Relaxed structures: CaSnO3/BiGa0.5In0.5O3 on SrHf0.25Ti0.75O3(001)

Each layer is strained to the substrate's lattice, and an alloy is one ordered cell. In a superlattice, the layers' middles were held while the interfaces relaxed.

Bulk BiGa0.5In0.5O3, strained in its (001) plane, started from a⁻a⁻c⁺ tilts (BiGa0.5In0.5O3), relaxed in r2SCAN:
{"group": "P2_1/c", "cell": {"a": 5.588, "b": 5.588, "c": 9.771, "beta": 124.48}, "sites": [["Bi", "4e", 0.2472, 0.044, 0.2398], ["Ga", "2c", 0, 0, 0.5], ["In", "2b", 0.5, 0, 0], ["O", "4e", 0.1339, 0.0258, 0.7412], ["O", "4e", 0.2119, 0.698, 0.5419], ["O", "4e", 0.349, 0.1908, 0.5601]]}

Bulk BiGa0.5In0.5O3, strained in its (001) plane, started from a⁻a⁻c⁻ tilts (BiGa0.5In0.5O3), relaxed in r2SCAN:
{"group": "P-1", "cell": {"a": 5.588, "b": 5.588, "c": 5.627, "alpha": 117.45, "beta": 119.74, "gamma": 90.0}, "sites": [["Bi", "2i", 0.2778, 0.7227, 0.5564], ["Ga", "1e", 0.5, 0.5, 0], ["In", "1a", 0, 0, 0], ["O", "2i", 0.1696, 0.6504, 0.8773], ["O", "2i", 0.3054, 0.1811, 0.9638], ["O", "2i", 0.344, 0.299, 0.5232]]}

A superlattice of the two layers (11 Bi, 13 Ca, 5 Ga, 6 In, 72 O and 13 Sn atoms), relaxed in r2SCAN:
120
Lattice="5.588 0 0 0 5.588 0 0.1538 0 47.8445" pbc="T T T"
O 3.813 1.127 0.456
O 4.463 3.879 0.501
O 2.215 2.94 1.992
Bi 2.838 5.383 1.988
O 0.616 0.177 2.104
Bi 5.556 2.522 2.112
O 3.992 1.079 3.575
O 4.658 3.913 3.722
Ga 0.027 0.003 4.046
In 2.825 2.813 4.065
O 0.986 1.692 4.389
O 1.651 4.539 4.519
Bi 0.08 3.047 5.969
O 5.032 5.455 5.981
Bi 2.794 0.254 6.134
O 3.44 2.656 6.131
O 1.233 1.728 7.57
O 1.898 4.481 7.716
In 0.056 0 8.054
Ga 2.85 2.794 8.054
O 3.802 1.107 8.392
O 4.467 3.86 8.538
O 2.263 2.938 9.997
Bi 2.905 5.342 9.985
O 0.67 0.144 10.138
Bi 5.617 2.548 10.15
O 4.055 1.066 11.597
O 4.72 3.901 11.743
Ga 0.084 0 12.081
In 2.878 2.794 12.081
O 1.036 1.687 12.419
O 1.701 4.522 12.565
Bi 0.139 3.04 14.012
O 5.085 5.444 14.024
Bi 2.851 0.246 14.177
O 3.492 2.65 14.165
O 1.283 1.729 15.628
O 1.955 4.479 15.761
Ga 2.912 2.797 16.102
In 0.109 5.581 16.103
O 3.855 1.102 16.452
O 4.531 3.851 16.591
O 2.319 2.925 18.032
Bi 2.952 5.354 18.048
O 0.719 0.155 18.18
Bi 0.106 2.531 18.199
O 4.092 1.029 19.687
O 4.787 3.881 19.846
In 2.93 2.797 20.114
Ga 0.144 0.015 20.16
O 1.126 1.663 20.447
O 1.728 4.498 20.595
Bi 0.199 3.118 21.969
Ca 2.872 0.261 22.075
O 5.166 5.427 22.126
O 3.522 2.578 22.17
O 1.32 1.648 23.669
O 1.865 4.487 23.709
Sn 0.159 0.012 24.122
Sn 2.967 2.8 24.146
O 4.11 1.165 24.603
O 4.622 3.954 24.589
O 0.742 0.219 26.102
Ca 0.087 2.53 26.121
O 2.371 3.006 26.107
Ca 3.023 5.33 26.105
O 4.066 1.13 27.664
O 4.629 3.924 27.662
Sn 0.16 0.005 28.078
Sn 2.949 2.8 28.084
O 1.268 1.679 28.506
O 1.837 4.471 28.507
Ca 2.889 0.272 30.058
O 3.521 2.591 30.058
Ca 0.217 3.068 30.058
O 5.174 5.384 30.056
O 1.267 1.671 31.607
O 1.834 4.465 31.607
Sn 0.154 0 32.032
Sn 2.948 2.794 32.032
O 4.061 1.123 32.456
O 4.628 3.917 32.456
O 0.725 0.207 34.008
Ca 5.679 2.524 34.008
O 2.376 3.001 34.008
Ca 3.01 5.318 34.008
O 4.061 1.123 35.56
O 4.628 3.917 35.56
Sn 0.154 0 35.985
Sn 2.948 2.794 35.985
O 1.267 1.671 36.409
O 1.834 4.465 36.409
Ca 2.885 0.27 37.961
O 3.519 2.587 37.961
Ca 0.216 3.064 37.961
O 5.17 5.381 37.961
O 1.267 1.667 39.505
O 1.835 4.461 39.502
Sn 2.946 2.789 39.927
Sn 0.156 5.582 39.927
O 4.063 1.118 40.348
O 4.628 3.911 40.344
O 0.735 0.197 41.896
Ca 5.677 2.509 41.882
O 2.364 2.998 41.892
Ca 3.015 5.307 41.887
O 4.063 1.117 43.426
O 4.624 3.901 43.41
Sn 2.952 2.783 43.856
Sn 0.151 5.572 43.861
O 1.284 1.647 44.293
O 1.83 4.436 44.311
Ca 2.899 0.273 45.811
O 3.542 2.57 45.837
Ca 0.208 3.062 45.791
O 5.146 5.335 45.791
O 1.23 1.806 47.419
O 2.007 4.581 47.506
In 0.172 0.017 47.8
Sn 2.937 2.821 47.791
